Relaxed surfaces of GaFe7Co4 (C2/m)

Miller indices refer to the conventional cell with roughly a = 8.1 Å, b = 5.7 Å, c = 6.4 Å, beta = 108.4°. A slab's termination, or an adsorbate's site, needn't be the most stable one. Unless it was free, the lattice is the bulk crystal's, which may come from another functional.

A (001) slab (8 Co, 14 Fe and 2 Ga atoms, net moment 52.8 μB), relaxed in r2SCAN with the first 8 atoms held:
24
Lattice="4.9516 0 0 1.6966 4.6518 0 0 0 24.1931" pbc="T T F"
Co 2.463 0.029 11.068
Co 0.871 2.304 11.068
Fe 3.348 2.343 11.08
Fe 6.634 4.642 11.088
Fe 1.67 1.168 13.105
Fe 4.146 1.168 13.105
Fe 2.518 3.494 13.105
Ga 4.994 3.494 13.105
Ga 0 0 6.887
Fe 3.321 2.324 7.132
Fe 5.796 2.327 7.107
Fe 4.172 4.648 7.107
Fe 1.638 1.146 9.101
Co 4.13 1.178 9.099
Co 2.522 3.476 9.099
Fe 5.015 3.509 9.091
Co 2.47 0.035 15.149
Co 0.879 2.309 15.149
Fe 3.356 2.349 15.14
Fe 6.641 4.646 15.138
Fe 1.675 1.172 17.097
Co 4.151 1.172 17.07
Co 2.524 3.498 17.07
Fe 5.001 3.499 17.105

A (11-1) slab (12 Co, 21 Fe and 3 Ga atoms, net moment 79.1 μB), relaxed in r2SCAN with the first 12 atoms held:
36
Lattice="4.9516 0 0 0.0424 6.9734 0 0 0 24.2566" pbc="T T F"
Fe 0.051 0.002 11.132
Ga 1.697 2.331 11.114
Fe 4.172 2.331 11.114
Co 0.868 4.69 11.124
Fe 3.342 4.66 11.096
Co 2.568 6.946 11.104
Fe 3.337 1.161 13.117
Fe 0.069 3.497 13.127
Fe 2.545 3.497 13.127
Fe 1.753 5.832 13.136
Co 4.227 5.83 13.092
Co 0.862 1.164 13.161
Ga 4.939 6.927 6.894
Fe 2.427 0 7.093
Fe 1.653 2.376 7.105
Co 4.12 2.33 7.2
Co 0.93 4.639 7.18
Fe 3.377 4.637 7.151
Fe 0.836 1.157 9.058
Fe 3.315 1.156 9.098
Fe 0.065 3.506 9.111
Co 2.541 3.506 9.074
Fe 1.693 5.815 9.098
Co 4.172 5.821 9.13
Fe 0.04 0.014 15.141
Co 2.526 0.048 15.146
Fe 1.732 2.33 15.149
Co 4.201 2.303 15.125
Fe 0.923 4.661 15.159
Ga 3.414 4.689 15.155
Co 0.893 1.162 17.068
Fe 3.363 1.201 17.134
Fe 0.04 3.44 17.108
Co 2.495 3.474 17.104
Fe 1.812 5.841 17.106
Fe 4.291 5.853 17.271

A (40-1) slab (24 Co, 42 Fe and 6 Ga atoms, net moment 157.7 μB), relaxed in r2SCAN:
72
Lattice="5.6775 0 0 -2.8388 12.0693 0 0 0 24.3293" pbc="T T F"
Ga 2.838 6.053 6.823
Fe 1.395 0.011 6.995
Fe 4.282 0.011 6.995
Fe 0 2.085 7.134
Fe 0 6.039 7.093
Fe 2.838 10.037 7.145
Fe 2.839 2.032 7.192
Co 1.427 4.025 7.211
Co 4.25 4.025 7.211
Co -1.412 8.067 7.212
Co 1.411 8.067 7.212
Fe 0 10.025 7.179
Fe 0 0.011 9.091
Ga 2.839 0.011 9.075
Co 1.386 2.036 9.14
Co 4.291 2.036 9.139
Fe 0 4.026 9.149
Fe 2.838 4.017 9.13
Fe 1.435 6.045 9.081
Fe 4.242 6.045 9.081
Fe 2.838 8.08 9.126
Co -1.444 10.054 9.14
Co 1.443 10.054 9.14
Fe 0 8.056 9.153
Fe 1.423 0.011 11.139
Fe 4.254 0.011 11.14
Fe 2.839 2.033 11.139
Ga -0.001 6.046 11.144
Fe 2.839 6.046 11.135
Fe 0 10.064 11.138
Fe 0 2.024 11.18
Co 1.446 4.013 11.16
Co 4.231 4.013 11.16
Co -1.448 8.078 11.16
Co 1.448 8.078 11.16
Fe 2.839 10.061 11.181
Fe 0 4.033 13.15
Fe 0 8.066 13.149
Ga 0.001 0.012 13.186
Fe 2.839 0.011 13.194
Co 1.447 2.044 13.169
Co 4.231 2.044 13.169
Fe 2.839 4.024 13.19
Fe 1.423 6.046 13.19
Fe 4.254 6.046 13.19
Fe 2.839 8.063 13.191
Co -1.391 10.048 13.169
Co 1.391 10.048 13.169
Fe 1.436 0.012 15.248
Fe 4.243 0.013 15.248
Fe 0 2.031 15.18
Fe 2.839 2.041 15.2
Co 1.386 4.021 15.19
Co 4.291 4.021 15.19
Fe 0 6.046 15.239
Co -1.395 8.072 15.189
Co 1.395 8.073 15.189
Fe 0 10.047 15.203
Fe 2.839 10.07 15.177
Ga 2.839 6.047 15.254
Co 1.428 2.032 17.118
Co 4.25 2.032 17.118
Fe 2.839 4.026 17.137
Co -1.427 10.06 17.118
Co 1.428 10.06 17.118
Fe 0 0.018 17.237
Fe 0 3.973 17.196
Fe 0 8.09 17.184
Fe 2.839 8.101 17.15
Fe -1.395 6.047 17.334
Fe 1.395 6.046 17.334
Ga 2.839 0.004 17.506
